Relaxed point defects in TlAg2Zn2As3O12 (I41/acd)

Each is one defect in a periodic cell, named by the atoms that it adds and removes. Nearby atoms may have rearranged, and its site needn't be the most stable one. Unless it was free, the lattice is the bulk crystal's, which may come from another functional.

One Zn vacancy (Ag8As12O48Tl4Zn7, net moment 2 μB), relaxed in r2SCAN:
79
Lattice="-6.2683 -6.2683 6.1404 -6.2683 6.2683 -6.1404 0 -25.0732 12.2809" pbc="T T T"
O -7.404 2.537 -3.43
Zn -3.134 3.134 -3.07
O -5.73 0.714 -1.858
O -8.106 -0.669 -0.744
O -2.19 0.548 -0.711
O -6.83 -4.303 -0.462
O -5.684 -2.003 -0.444
As -9.28 -1.637 -0.006
Zn -6.268 0 0
Ag -2.978 -1.397 0.111
O -3.757 -3.462 1.113
O -8.652 -2.767 1.128
Tl -6.266 -3.125 1.504
As -6.305 -9.378 1.578
O -5.779 -5.507 1.819
O -3.728 -7.456 2.369
O -9.848 -5.129 2.528
O -5.156 -9.918 2.734
O -7.457 -8.782 2.671
As -4.744 -6.256 2.989
Ag -1.617 -6.313 3.02
Zn -3.134 -9.402 3.07
As -10.974 -6.283 3.104
Zn -3.134 -3.134 3.07
Ag -7.884 -6.172 3.232
O -7.448 -3.631 3.488
O -3.753 -5.058 3.651
O -10.047 -7.525 3.755
O -5.878 -6.912 4.074
O -6.768 -11.942 4.229
As -6.277 -15.597 4.599
Tl -6.221 -9.129 4.658
O -8.669 -9.803 4.944
O -3.793 -8.885 4.959
O -4.36 -13.25 5.476
O -10.563 -11.858 5.469
O -5.708 -16.784 5.66
O -6.91 -14.484 5.726
Ag -9.38 -13.951 6.129
Zn -6.268 -12.537 6.14
Zn 0 -12.537 6.14
As -9.365 -10.854 6.104
As -3.172 -14.219 6.177
Ag -3.157 -11.122 6.152
O -5.627 -10.589 6.555
O -6.829 -8.289 6.621
O -1.974 -13.215 6.812
O -8.177 -11.823 6.805
O -8.744 -16.188 7.322
O -3.867 -15.27 7.337
Tl -6.316 -15.945 7.622
As -6.259 -9.476 7.682
O -5.769 -13.132 8.052
O -6.659 -18.161 8.206
O -2.489 -17.549 8.526
O -8.784 -20.015 8.63
O -5.089 -21.442 8.793
Ag -4.653 -18.901 9.049
As -1.563 -18.79 9.177
Zn -3.134 -15.671 9.211
Ag -10.92 -18.76 9.261
As -7.793 -18.817 9.292
O -7.38 -15.155 9.547
O -5.08 -16.291 9.609
O -2.688 -19.945 9.753
O -8.809 -17.617 9.912
O -6.758 -19.566 10.462
As -6.231 -15.695 10.703
Tl -6.271 -21.948 10.777
O -3.884 -22.307 11.153
O -8.779 -21.611 11.168
Ag -9.558 -23.676 12.17
As -3.257 -23.437 12.287
O -6.853 -23.071 12.725
O -5.706 -20.771 12.743
O -10.347 -25.621 12.992
O -4.431 -24.404 13.025
O -6.806 -25.788 14.139
O -5.133 -27.61 15.711
